Relaxed surfaces of NiCuSb2ZnLi (P4/nmm)

Miller indices refer to the conventional cell with roughly a = 4.1 Å, c = 11.9 Å. A slab's termination, or an adsorbate's site, needn't be the most stable one. Unless it was free, the lattice is the bulk crystal's, which may come from another functional.

A (001) slab (2 Cu, 2 Li, 2 Ni, 4 Sb and 2 Zn atoms), relaxed in RPBE with the first 6 atoms held:
12
Lattice="4.2271 0 0 0 4.2271 0 0 0 23.7067" pbc="T T F"
Sb 3.17 3.17 5.732
Zn 1.057 1.057 6.201
Ni 3.17 1.057 7.509
Ni 1.057 3.17 7.509
Zn 3.17 3.17 9.07
Sb 1.057 1.057 9.187
Sb 3.17 3.17 11.911
Li 1.057 1.057 11.995
Cu 3.17 1.057 13.624
Cu 1.057 3.17 13.624
Sb 1.057 1.057 15.309
Li 3.17 3.17 15.405

A (001) slab with H added as an adsorbate (4 Cu, 1 H, 4 Li, 4 Ni, 8 Sb and 4 Zn atoms), relaxed in RPBE with the first 12 atoms held:
25
Lattice="4.2271 4.2271 0 -4.2271 4.2271 0 0 0 23.7067" pbc="T T F"
Li -1.057 3.17 5.792
Li 3.17 3.17 5.792
Sb 1.057 1.057 5.884
Sb 1.057 5.284 5.884
Cu -1.057 1.057 7.575
Cu -3.17 3.17 7.575
Cu 1.057 3.17 7.575
Cu -1.057 5.284 7.575
Li 1.057 1.057 9.249
Li 1.057 5.284 9.249
Sb -1.057 3.17 9.273
Sb 3.17 3.17 9.273
Sb 1.045 1.045 11.978
Sb 1.046 5.274 12.02
Zn -1.065 3.162 12.126
Zn 3.161 3.161 12.126
Ni -0.995 1.049 13.666
Ni 1.049 3.083 13.662
Ni -3.178 3.233 13.666
Ni -1.145 5.276 13.662
Zn 1.044 5.271 14.908
Zn 1.049 1.049 15.372
Sb -1.064 3.163 15.374
Sb 3.162 3.162 15.375
H 1.047 1.047 16.947

A (001) slab with H added as an adsorbate (4 Cu, 1 H, 4 Li, 4 Ni, 8 Sb and 4 Zn atoms), relaxed in RPBE with the first 12 atoms held:
25
Lattice="4.2271 4.2271 0 -4.2271 4.2271 0 0 0 23.7067" pbc="T T F"
Sb -1.057 3.17 5.732
Sb 3.17 3.17 5.732
Zn 1.057 1.057 6.201
Zn 1.057 5.284 6.201
Ni -1.057 1.057 7.509
Ni -3.17 3.17 7.509
Ni 1.057 3.17 7.509
Ni -1.057 5.284 7.509
Zn -1.057 3.17 9.07
Zn 3.17 3.17 9.07
Sb 1.057 1.057 9.187
Sb 1.057 5.284 9.187
Li 1.057 5.284 11.898
Li 1.057 1.057 11.983
Sb -1.057 3.17 11.982
Sb 3.17 3.17 11.982
Cu 1.057 3.353 13.667
Cu -0.875 5.284 13.667
Cu 2.988 5.284 13.667
Cu 1.057 7.215 13.667
Sb 1.057 1.057 15.071
Li -1.057 3.17 15.363
Li 3.17 3.17 15.363
Sb 1.057 5.284 15.551
H 1.057 1.057 16.822

A (001) slab (4 Cu, 4 Li, 4 Ni, 8 Sb and 4 Zn atoms), relaxed in RPBE with the first 12 atoms held:
24
Lattice="4.2271 4.2271 0 -4.2271 4.2271 0 0 0 23.7067" pbc="T T F"
Li -1.057 3.17 5.792
Li 3.17 3.17 5.792
Sb 1.057 1.057 5.884
Sb 1.057 5.284 5.884
Cu -1.057 1.057 7.575
Cu -3.17 3.17 7.575
Cu 1.057 3.17 7.575
Cu -1.057 5.284 7.575
Li 1.057 1.057 9.249
Li 1.057 5.284 9.249
Sb -1.057 3.17 9.273
Sb 3.17 3.17 9.273
Sb 1.047 1.047 12.003
Sb 1.047 5.274 12.002
Zn -1.067 3.16 12.178
Zn 3.16 3.16 12.178
Ni 1.046 3.16 13.702
Ni -1.067 5.273 13.702
Ni 3.158 5.274 13.702
Ni 1.047 7.385 13.702
Zn 1.045 1.045 15.009
Zn 1.045 5.273 15.01
Sb -1.067 3.16 15.483
Sb 3.16 3.16 15.482
